Relaxed surfaces of Ni3Sn (P63/mmc)

Miller indices refer to the conventional cell with roughly a = 5.2 Å, c = 4.2 Å. A slab's termination, or an adsorbate's site, needn't be the most stable one. Unless it was free, the lattice is the bulk crystal's, which may come from another functional.

A (10-10) slab with OH added as an adsorbate (HNi24OSn8), relaxed in RPBE with the first 16 atoms held:
34
Lattice="4.2944 5.3616 0 -4.2944 5.3616 0 0 0 22.0188" pbc="T T F"
Sn 1.074 2.681 5.849
Sn 1.074 8.042 5.849
Ni -3.221 5.362 6.166
Ni 1.074 5.362 6.166
Ni -1.074 4.095 6.682
Ni 3.221 4.095 6.682
Ni -1.074 6.629 6.682
Ni 3.221 6.629 6.682
Ni -3.221 4.045 8.222
Ni 1.074 4.045 8.222
Ni -3.221 6.678 8.222
Ni 1.074 6.678 8.222
Ni -1.074 5.362 8.917
Ni 3.221 5.362 8.917
Sn -1.074 2.681 8.963
Sn -1.074 8.042 8.963
Ni 1.061 2.669 10.592
Sn -3.222 5.359 10.553
Sn 1.075 5.359 10.552
Ni 1.087 8.033 10.592
Ni -1.074 6.734 11.269
Ni -1.073 9.355 11.272
Ni -1.074 1.398 11.374
Ni -1.073 3.98 11.367
Ni 1.091 1.371 12.838
Ni 1.08 3.921 12.794
Ni 1.058 6.735 12.831
Ni 1.073 9.288 12.795
Ni -1.072 8.036 13.33
Ni -1.069 2.613 13.522
Sn 3.222 5.313 13.676
Sn -1.074 5.386 13.71
O -1.053 3.694 15.208
H -0.176 3.608 15.624

A (10-10) slab with OH added as an adsorbate (HNi24OSn8), relaxed in RPBE with the first 16 atoms held:
34
Lattice="4.2944 5.3616 0 -4.2944 5.3616 0 0 0 22.0188" pbc="T T F"
Sn 1.074 2.681 5.849
Sn 1.074 8.042 5.849
Ni -3.221 5.362 6.166
Ni 1.074 5.362 6.166
Ni -1.074 4.095 6.682
Ni 3.221 4.095 6.682
Ni -1.074 6.629 6.682
Ni 3.221 6.629 6.682
Ni -3.221 4.045 8.222
Ni 1.074 4.045 8.222
Ni -3.221 6.678 8.222
Ni 1.074 6.678 8.222
Ni -1.074 5.362 8.917
Ni 3.221 5.362 8.917
Sn -1.074 2.681 8.963
Sn -1.074 8.042 8.963
Sn 1.072 5.385 10.538
Ni 1.071 2.668 10.606
Sn -3.227 5.383 10.589
Ni 1.076 8.048 10.601
Ni -1.087 3.977 11.32
Ni -1.094 6.726 11.299
Ni -1.074 9.351 11.253
Ni -1.064 1.4 11.362
Ni 1.095 4.001 12.74
Ni 1.127 6.772 12.844
Ni 1.122 9.302 12.831
Ni 1.111 1.494 13.004
Ni -0.997 8.05 13.322
Ni -1.022 2.771 13.52
Sn 3.208 5.273 13.614
Sn -1.031 5.398 13.66
O 0.287 2.063 14.794
H 0.834 2.767 15.189

A (10-10) slab with OH added as an adsorbate (HNi24OSn8), relaxed in RPBE with the first 16 atoms held:
34
Lattice="4.2944 5.3616 0 -4.2944 5.3616 0 0 0 22.0188" pbc="T T F"
Sn 1.074 2.681 5.849
Sn 1.074 8.042 5.849
Ni -3.221 5.362 6.166
Ni 1.074 5.362 6.166
Ni -1.074 4.095 6.682
Ni 3.221 4.095 6.682
Ni -1.074 6.629 6.682
Ni 3.221 6.629 6.682
Ni -3.221 4.045 8.222
Ni 1.074 4.045 8.222
Ni -3.221 6.678 8.222
Ni 1.074 6.678 8.222
Ni -1.074 5.362 8.917
Ni 3.221 5.362 8.917
Sn -1.074 2.681 8.963
Sn -1.074 8.042 8.963
Ni 1.082 2.681 10.598
Sn -3.22 5.362 10.558
Sn 1.074 5.361 10.558
Ni 1.065 8.042 10.598
Ni -1.072 1.37 11.274
Ni -1.072 3.992 11.274
Ni -1.073 6.766 11.353
Ni -1.073 9.319 11.353
Ni 1.07 1.411 12.826
Ni 1.07 3.95 12.826
Ni 1.064 6.772 12.82
Ni 1.064 9.312 12.82
Ni -1.082 2.681 13.329
Ni -1.111 8.042 13.578
Sn -1.08 5.323 13.654
Sn 3.215 5.4 13.654
O -1.148 8.042 15.435
H -2.071 8.042 15.746
